Relaxed structures: In0.875Al0.125As/In0.4375Ga0.5625As0.3125Sb0.6875 on InAs0.8125Sb0.1875(001)

Each layer is strained to the substrate's lattice, and an alloy is one quasirandom cell.

Bulk In0.875Al0.125As, strained in its (001) plane (In0.875Al0.125As), relaxed in r2SCAN+rVV10:
{"group": "C2", "cell": {"a": 12.338, "b": 12.338, "c": 11.749, "beta": 90.0}, "sites": [["Al", "4c", 0.1229, 0.6249, 0.3775], ["As", "2a", 0, 0.251, 0], ["As", "2a", 0, 0.7502, 0], ["As", "2b", 0, 0.2499, 0.5], ["As", "2b", 0, 0.7383, 0.5], ["As", "4c", 0.0004, 0.9996, 0.2527], ["As", "4c", 0.0059, 0.5058, 0.2578], ["As", "4c", 0.2434, 0.7448, 0.2603], ["As", "4c", 0.2441, 0.5057, 0.4925], ["As", "4c", 0.2495, 0.4995, 0.9973], ["As", "4c", 0.2499, 0.2502, 0.25], ["In", "4c", 0.1227, 0.6248, 0.8724], ["In", "4c", 0.1247, 0.3773, 0.1268], ["In", "4c", 0.1248, 0.8729, 0.6224], ["In", "4c", 0.1251, 0.8729, 0.1282], ["In", "4c", 0.1252, 0.3771, 0.6227], ["In", "4c", 0.1273, 0.1247, 0.3775], ["In", "4c", 0.1274, 0.1253, 0.8725]]}

Bulk In0.4375Ga0.5625As0.3125Sb0.6875, strained in its (001) plane (5 As, 9 Ga, 7 In and 11 Sb atoms), relaxed in r2SCAN+rVV10:
32
Lattice="8.7243 0 0 0 8.7243 0 0 0 12.2591" pbc="T T T"
In 0.043 8.695 0.627
Ga 4.319 0.074 0.721
Ga 8.679 4.384 0.729
Ga 4.431 4.307 0.81
As 6.566 4.434 2.114
Sb 2.176 4.346 2.225
Sb 6.474 8.637 2.243
Sb 2.247 0.023 2.344
In 6.543 2.327 3.73
Ga 6.53 6.372 3.672
Ga 2.184 2.235 3.789
Ga 2.197 6.495 3.751
Sb 8.723 6.424 5.225
Sb 0.101 2.301 5.349
Sb 4.365 6.413 5.251
Sb 4.261 2.303 5.377
In 0.023 8.698 6.848
Ga 0.129 4.394 6.941
In 4.333 8.68 6.887
Ga 4.216 4.408 6.962
Sb 6.537 4.352 8.293
As 2.168 4.451 8.428
Sb 6.56 0.031 8.524
Sb 2.155 8.628 8.63
Ga 2.107 6.374 10.017
In 2.191 2.334 10.088
In 6.524 2.271 10.15
In 6.626 6.475 10.064
As 0.109 6.388 11.502
As 0 2.325 11.601
Sb 4.265 6.501 11.571
As 4.357 2.233 11.68

A superlattice of the two layers (3 Al, 30 As, 15 Ga, 30 In and 18 Sb atoms), relaxed in r2SCAN:
96
Lattice="8.7243 0 0 0 8.7243 0 0 0 36.0259" pbc="T T T"
In 0.013 4.39 0.701
In 4.379 8.697 0.654
In 8.715 8.679 0.681
Al 4.354 4.371 0.759
As 2.273 4.37 2.134
As 6.457 4.361 2.102
As 2.191 8.707 2.159
As 6.541 8.716 2.171
In 6.533 2.191 3.638
In 6.528 6.525 3.639
In 2.199 2.18 3.66
In 2.202 6.536 3.659
As 8.711 2.181 5.145
As 8.72 6.534 5.117
As 4.383 2.174 5.172
As 4.371 6.544 5.151
In 4.39 4.374 6.647
In 8.7 4.375 6.634
In 8.698 8.703 6.646
In 4.391 8.706 6.657
As 2.187 0.001 8.108
As 2.179 4.359 8.081
As 6.549 4.461 8.184
As 6.537 8.621 8.209
In 2.201 2.194 9.581
In 6.53 2.191 9.59
In 2.199 6.528 9.576
Al 6.531 6.528 9.585
As 8.627 6.548 10.939
As 0.006 2.174 11.038
As 4.463 6.454 11.01
As 4.362 2.269 11.103
Al 4.382 4.381 12.419
In 8.704 4.388 12.466
In 4.372 8.702 12.479
In 8.714 8.698 12.489
As 2.307 4.382 13.8
As 6.413 4.368 13.839
As 6.54 0.001 13.978
As 2.184 8.716 13.976
In 2.225 2.25 15.395
In 6.498 2.227 15.392
In 2.231 6.485 15.402
In 6.488 6.506 15.398
As 8.709 2.319 16.842
As 8.716 6.418 16.82
As 4.376 2.197 16.979
As 4.364 6.544 16.97
Ga 8.648 4.384 18.242
In 8.72 8.719 18.183
Ga 4.363 0.001 18.261
Ga 4.435 4.383 18.279
As 6.545 4.437 19.631
Sb 2.174 4.369 19.7
Sb 2.25 0.006 19.833
Sb 6.469 8.646 19.827
Ga 6.528 6.365 21.205
Ga 2.202 2.238 21.256
In 6.519 2.35 21.265
Ga 2.188 6.497 21.261
Sb 8.722 6.424 22.742
Sb 0.114 2.309 22.826
Sb 4.355 6.413 22.766
Sb 4.242 2.308 22.897
In 0.023 8.713 24.344
Ga 0.131 4.387 24.439
In 4.33 8.681 24.402
Ga 4.207 4.411 24.477
Sb 6.54 4.349 25.795
As 2.158 4.45 25.931
Sb 6.564 0.036 26.03
Sb 2.147 8.631 26.136
Ga 2.098 6.37 27.513
In 2.184 2.339 27.591
In 6.633 6.473 27.568
In 6.529 2.276 27.661
As 0.116 6.387 29.012
As 0.006 2.329 29.118
Sb 4.256 6.491 29.057
As 4.349 2.246 29.173
Ga 4.304 0.074 30.439
In 0.065 8.693 30.397
Ga 8.685 4.389 30.511
Ga 4.42 4.31 30.582
As 6.562 4.441 31.88
Sb 6.454 8.625 31.934
Sb 2.177 4.344 32.029
Sb 2.278 0.02 32.11
In 6.536 2.287 33.427
Ga 6.503 6.408 33.41
Ga 2.23 6.507 33.548
Ga 2.207 2.217 33.589
Sb 8.697 6.522 34.929
Sb 0.059 2.182 35.063
Sb 4.321 2.298 35.142
Sb 4.398 6.406 35.063
